Relaxed surfaces of AgCuZnSiTe4 (I-4)

Miller indices refer to the conventional cell with roughly a = 6.1 Å, c = 12.3 Å. A slab's termination, or an adsorbate's site, needn't be the most stable one. Unless it was free, the lattice is the bulk crystal's, which may come from another functional.

A (001) slab (3 Ag, 3 Cu, 3 Si, 12 Te and 3 Zn atoms), relaxed in r2SCAN+rVV10 with the first 14 atoms held:
24
Lattice="6.038 0 0 0 6.038 0 0 0 32.6639" pbc="T T F"
Te 4.552 1.376 11.747
Te 1.486 4.662 11.747
Cu 0 0 13.288
Ag 3.019 3.019 13.288
Te 1.376 1.486 14.829
Te 4.662 4.552 14.829
Zn 3.019 0 16.332
Si 0 3.019 16.332
Te 4.505 1.643 17.834
Te 1.533 4.395 17.834
Ag 0 0 19.376
Cu 3.019 3.019 19.376
Te 1.643 1.533 20.917
Te 4.395 4.505 20.917
Ag 0 0 8.224
Te 1.873 1.687 8.699
Te 4.165 4.351 8.699
Si 3.019 0 10.245
Zn 0 3.019 10.182
Si 3.019 0 22.419
Zn 0 3.019 22.477
Te 4.278 1.594 23.991
Te 1.76 4.444 23.991
Cu 0 0 24.202

A (110) slab (6 Ag, 6 Cu, 6 Si, 24 Te and 6 Zn atoms), relaxed in r2SCAN+rVV10 with the first 24 atoms held:
48
Lattice="8.539 0 0 0 12.1759 0 0 0 27.2085" pbc="T T F"
Te 6.515 1.541 11.392
Te 2.246 7.629 11.392
Cu 0 0 11.47
Ag 4.27 0 11.47
Te 2.024 1.541 11.547
Ag 0 6.088 11.47
Cu 4.27 6.088 11.47
Te 6.293 7.629 11.547
Te 4.192 4.547 13.493
Te 8.462 10.634 13.493
Si 2.135 3.044 13.604
Zn 6.404 3.044 13.604
Zn 2.135 9.132 13.604
Si 6.404 9.132 13.604
Te 0.077 4.547 13.715
Te 4.347 10.634 13.715
Ag 0 0 15.739
Cu 4.27 0 15.739
Te 2.246 1.541 15.662
Cu 0 6.088 15.739
Ag 4.27 6.088 15.739
Te 6.515 7.629 15.662
Te 6.293 1.541 15.816
Te 2.024 7.629 15.816
Te 5.798 1.84 7.182
Te 2.264 7.832 7.185
Ag 7.688 0.149 7.753
Cu 0.588 6.364 8.065
Te 4.182 10.799 9.02
Te 8.373 4.39 9.217
Te 4.339 4.811 9.241
Si 6.148 2.998 9.306
Si 2.311 9.078 9.289
Te 0.171 10.603 9.443
Zn 2.2 3.55 9.915
Zn 6.301 9.633 9.889
Zn 2.238 3.545 17.32
Zn 6.339 9.638 17.293
Te 8.368 4.515 17.765
Si 6.228 2.991 17.919
Si 2.391 9.086 17.902
Te 0.166 10.478 17.992
Te 4.2 10.899 17.967
Te 4.357 4.712 18.189
Cu 7.951 0.276 19.144
Ag 0.851 6.237 19.455
Te 6.275 1.744 20.024
Te 2.741 7.928 20.027

A (001) slab (3 Ag, 3 Cu, 3 Si, 12 Te and 3 Zn atoms), relaxed in r2SCAN+rVV10 with the first 12 atoms held:
24
Lattice="6.038 0 0 0 6.038 0 0 0 31.1224" pbc="T T F"
Te 4.552 1.376 11.747
Te 1.486 4.662 11.747
Cu 0 0 13.288
Ag 3.019 3.019 13.288
Te 1.376 1.486 14.829
Te 4.662 4.552 14.829
Zn 3.019 0 16.332
Si 0 3.019 16.332
Te 4.505 1.643 17.834
Te 1.533 4.395 17.834
Ag 0 0 19.376
Cu 3.019 3.019 19.376
Ag 0 0 6.845
Cu 3.019 3.019 7.994
Te 1.394 1.436 8.63
Te 4.644 4.602 8.63
Si 3.019 0 10.2
Zn 0 3.019 10.299
Te 1.635 1.534 20.896
Te 4.403 4.504 20.896
Si 3.019 0 22.439
Zn 0 3.019 22.491
Te 4.532 1.344 23.929
Te 1.506 4.694 23.929

A (101) slab (6 Ag, 6 Cu, 6 Si, 24 Te and 6 Zn atoms), relaxed in r2SCAN+rVV10 with the first 22 atoms held:
48
Lattice="7.4359 0 0 -2.5329 11.0359 0 0 0 30.6282" pbc="T T F"
Te 3.767 3.428 11.946
Te -1.218 8.945 11.946
Zn 1.266 2.741 12.609
Zn 3.718 8.259 12.609
Te -0.027 4.941 13.413
Te 2.424 10.459 13.413
Cu 4.984 4.393 13.962
Cu 0 9.911 13.962
Te 1.227 0.961 14.608
Te 3.678 6.479 14.608
Si 6.251 0.526 15.314
Si 1.266 6.044 15.314
Te 5.084 2.723 15.88
Te 0.1 8.24 15.88
Ag 2.533 2.178 16.666
Ag 4.984 7.696 16.666
Te 1.315 4.517 17.355
Te 3.767 10.035 17.355
Zn 6.251 3.83 18.019
Zn 1.266 9.348 18.019
Te 2.505 0.513 18.823
Te 4.957 6.031 18.823
Te 2.532 4.237 7.947
Te 4.801 9.62 7.854
Te 0.888 10.798 8.854
Te 6.13 5.423 8.952
Cu 0.433 3.608 9.227
Cu 2.834 9.27 9.308
Zn 2.65 2.173 9.465
Si -1.435 10.338 9.825
Si 3.848 5.127 9.921
Te 0.007 1.572 10.605
Te 2.48 7.184 10.612
Ag 4.678 0.932 11.047
Ag -0.162 6.52 11.145
Cu 2.528 5.455 19.409
Cu -2.454 10.902 19.505
Te 6.277 2.077 20.026
Te 1.132 7.558 19.955
Si 3.818 1.878 20.679
Si -1.261 7.008 20.822
Te 2.751 3.971 21.437
Te 4.748 9.096 21.351
Zn -0.628 10.557 21.429
Ag 0.067 3.853 21.651
Ag 1.908 9.351 21.736
Te 3.694 0.594 22.889
Te -1.102 5.887 22.955

A (102) slab (5 Ag, 5 Cu, 5 Si, 20 Te and 5 Zn atoms), relaxed in r2SCAN+rVV10 with the first 8 atoms held:
40
Lattice="6.038 0 0 0 17.1488 0 0 0 23.1632" pbc="T T F"
Te 1.486 4.448 11.487
Te 1.643 8.63 11.537
Te 1.376 0.022 11.571
Ag 3.019 2.197 11.568
Si 3.019 6.484 11.568
Cu 3.019 10.771 11.568
Zn 3.019 15.058 11.568
Te 1.533 12.835 11.676
Te 1.795 13.032 6.702
Te 1.302 4.277 6.912
Te 1.176 8.997 7.232
Te 1.331 0.006 7.374
Zn 2.535 2.324 7.927
Ag 2.3 6.585 7.859
Cu 2.64 15.069 7.898
Si 2.341 11.042 8.035
Ag 0.469 12.818 9.106
Cu 0.243 4.38 9.215
Te 4.72 2.247 9.424
Te 4.404 10.882 9.431
Te 4.615 14.988 9.412
Si 5.962 0.021 9.452
Te 4.491 6.314 9.473
Zn 5.919 8.506 9.51
Zn 5.956 4.532 13.632
Te 4.599 10.739 13.595
Te 4.433 6.659 13.674
Si 5.934 12.898 13.684
Te 4.617 15.088 13.708
Te 4.644 2.14 13.796
Cu 0.126 17.133 13.816
Ag 0.496 8.644 14.079
Si 2.549 2.33 15.077
Ag 2.394 15.11 15.24
Cu 2.501 6.628 15.275
Zn 2.565 10.625 15.295
Te 1.45 4.416 15.839
Te 1.128 12.798 15.858
Te 1.434 0.366 16.014
Te 1.674 8.602 16.522

A (103) slab (4 Ag, 4 Cu, 4 Si, 16 Te and 4 Zn atoms), relaxed in r2SCAN+rVV10 with the first 12 atoms held:
32
Lattice="6.038 0 0 -3.019 10.913 0 0 0 27.5106" pbc="T T F"
Te 1.643 7.205 11.439
Cu 3.019 9.298 11.89
Te 4.552 0.387 12.401
Zn 0 2.589 12.732
Te 4.395 4.66 13.15
Ag 0 6.793 13.574
Te -1.533 9.016 13.937
Si 3.019 0.083 14.416
Te 1.643 2.194 14.808
Cu 3.019 4.287 15.258
Te 1.533 6.289 15.77
Zn 3.019 8.491 16.1
Te 1.3 8.39 7.353
Te 4.844 1.579 7.588
Si 2.362 10.265 8.471
Te 4.34 5.473 8.902
Cu -0.321 3.373 9.097
Zn -0.109 7.517 9.396
Te -1.614 9.864 9.841
Ag 3.472 0.926 9.878
Te 1.619 3.003 10.605
Si 3.028 5.109 11.031
Te 1.527 10.699 16.437
Te 4.57 3.883 17.244
Ag 0.503 1.735 17.294
Si -0.097 5.993 17.731
Te -1.27 8.261 18.128
Cu -0.297 10.68 18.112
Zn 2.509 3.439 18.882
Ag 2.863 7.095 19.466
Te 1.62 1.222 19.728
Te 0.973 5.371 19.941
